Relaxed structures from a DFT study of the etch step (*N)ZrF3 + H2O(g) → *NH + ZrF3(OH)(g) (H2O breaking the last Zr-N back bond; once the site has reacted with 2 HF; Zr in place of the reacting Si atom; the site also has a dative bond to *NH2) on β-Si3N4(0001) with 6.0 NH2 and 6.0 NH per nm²

They can include metastable forms, forms that only their symmetry keeps from distorting, and reference structures, such as a clean host or a free molecule. Many lattices were held, and may come from another functional. Learned potentials proposed many of the starting structures, and made any amorphous part.

A slab (3 F, 47 H, 68 N, 1 O, 44 Si and 1 Zr atoms), relaxed in r2SCAN+rVV10 with the first 60 atoms held:
164
Lattice="13.1581 0 0 -6.5791 11.3953 0 0 0 25" pbc="T T F"
H 10.907 0.976 6
H 6.859 1.361 6
H 1.971 1.461 6
H 4.328 4.775 6
H 0.28 5.159 6
H 8.55 5.26 6
H -2.251 8.573 6
H 6.859 8.958 6
H 1.971 9.058 6
H 4.546 1.866 6.36
H -0.657 2.727 6.36
H 9.269 3.005 6.359
H -2.033 5.664 6.36
H 5.922 6.525 6.36
H 2.689 6.803 6.359
H 4.546 9.463 6.36
H -0.657 10.323 6.36
H -3.89 10.602 6.359
N 8.772 0 7.197
Si 10.487 0.212 7.197
Si 7.731 1.379 7.197
Si 1.52 2.207 7.197
N -0.203 2.392 7.197
N 4.609 2.426 7.197
N 8.752 2.779 7.197
N 2.193 3.798 7.197
Si 3.908 4.011 7.197
Si 1.152 5.177 7.197
Si 8.099 6.006 7.197
N -1.97 6.225 7.197
N 6.376 6.191 7.197
N 2.173 6.577 7.197
N -4.386 7.597 7.197
Si -2.672 7.809 7.197
Si 7.731 8.975 7.197
Si 1.52 9.804 7.197
N -0.203 9.989 7.197
N 4.609 10.023 7.197
N -4.406 10.375 7.197
N 4.386 0 8.649
N 10.985 1.02 8.649
N 1.97 1.372 8.649
N 6.783 1.406 8.649
Si 5.059 1.591 8.649
Si -1.152 2.42 8.649
Si 9.251 3.586 8.649
N -2.193 3.799 8.649
N 4.406 4.818 8.649
N 0.203 5.205 8.649
N 8.549 5.171 8.649
Si -1.52 5.389 8.649
Si 5.427 6.218 8.649
Si 2.672 7.384 8.649
N 4.386 7.597 8.649
N -2.173 8.617 8.649
N 1.97 8.969 8.649
N 6.782 9.003 8.649
Si 5.059 9.188 8.649
Si -1.152 10.017 8.649
Si -3.908 11.183 8.649
N 8.774 0.005 10.111
Si 10.491 0.2 10.103
Si 7.738 1.391 10.101
Si 1.514 2.217 10.091
N -0.218 2.4 10.11
N 4.627 2.416 10.093
N 8.769 2.792 10.096
N 2.197 3.804 10.14
Si 3.922 3.998 10.107
Si 1.165 5.189 10.095
Si 8.084 6.005 10.097
N -1.957 6.21 10.095
N 6.358 6.183 10.094
N 2.177 6.597 10.1
N 8.771 7.59 10.111
Si -2.67 7.798 10.104
Si 7.738 8.976 10.099
Si 1.506 9.813 10.096
N -0.219 9.985 10.099
N 4.622 10.013 10.096
N -4.393 10.373 10.098
N 2.008 1.354 11.468
N 6.796 1.42 11.549
N 8.55 5.183 11.546
N 1.961 8.992 11.546
N 6.799 8.992 11.548
N 10.983 0.998 11.57
Si 5.081 1.578 11.551
Si -1.17 2.403 11.557
Si 9.247 3.605 11.554
N 4.401 4.804 11.563
N 0.218 5.202 11.556
Si -1.506 5.388 11.555
Si 5.415 6.204 11.557
Si 2.67 7.427 11.551
N 4.388 7.6 11.647
N -2.184 8.593 11.561
Si 5.088 9.184 11.554
Si -1.166 9.986 11.561
Si -3.895 11.184 11.553
N -2.179 3.794 11.675
N -2.179 11.382 11.66
H 2.284 2.008 12.201
H 0.28 1.362 12.928
N 4.538 2.449 12.916
N 8.733 2.74 12.926
N -2.019 6.23 12.947
N 6.432 6.209 12.926
N -0.162 9.96 12.941
N 4.595 10.059 12.941
N -4.473 10.375 12.948
Si 10.431 0.195 13.024
Si 7.713 1.374 13.029
Si 3.913 4.035 13.047
Si 1.194 5.198 12.973
Si 8.123 6.024 13.004
N 2.152 6.6 12.96
Si -2.676 7.816 13.049
Si 7.72 8.968 13.024
Si 1.528 9.8 13.018
N -0.232 2.246 13.07
N -4.384 7.614 13.13
N 2.155 11.39 13.103
N 2.223 3.882 13.283
H -2.545 5.609 13.571
H 2.94 6.508 13.606
H 6.079 6.856 13.631
H 4.216 9.421 13.642
H 4.258 1.825 13.666
H -1.011 2.042 13.72
H 9.397 2.836 13.687
H -0.64 10.324 13.758
H -4.201 10.815 13.819
H -0.775 5.296 14.326
N 4.418 4.914 14.439
N 0.205 5.047 14.449
N 8.706 5.218 14.418
N 6.746 8.869 14.442
N 2.128 9.037 14.439
N 10.794 0.998 14.505
N 6.896 1.511 14.529
N -2.155 8.446 14.55
H 6.273 2.309 14.59
H 5.398 5.096 14.594
H 6.095 9.613 14.646
H 8.315 4.323 14.676
H 1.869 8.089 14.661
H -1.151 8.439 14.683
F 2.331 1.305 14.829
H 6.415 0.721 14.941
Zr 1.214 2.96 14.878
H -2.514 9.323 14.909
H 11.622 0.887 15.073
H 10 1.18 15.104
H 0.559 5.646 15.193
H 8.82 5.818 15.225
H 3.923 4.7 15.297
H 7.235 8.564 15.273
H 2.214 9.623 15.258
H 3.679 0.453 15.516
O -2.138 11.285 15.743
F -0.317 2.3 15.934
F 2.161 3.884 16.306
H -2.096 11.307 16.704

A free molecule (3 F, 1 H, 1 O and 1 Zr atoms), relaxed in r2SCAN+rVV10:
6
pbc="F F F"
Zr -0.278 0.285 0.248
F -1.31 -0.72 1.499
F 0.8 1.536 1.202
F -1.456 1.235 -0.913
O 0.825 -0.885 -0.774
H 1.419 -1.451 -1.262
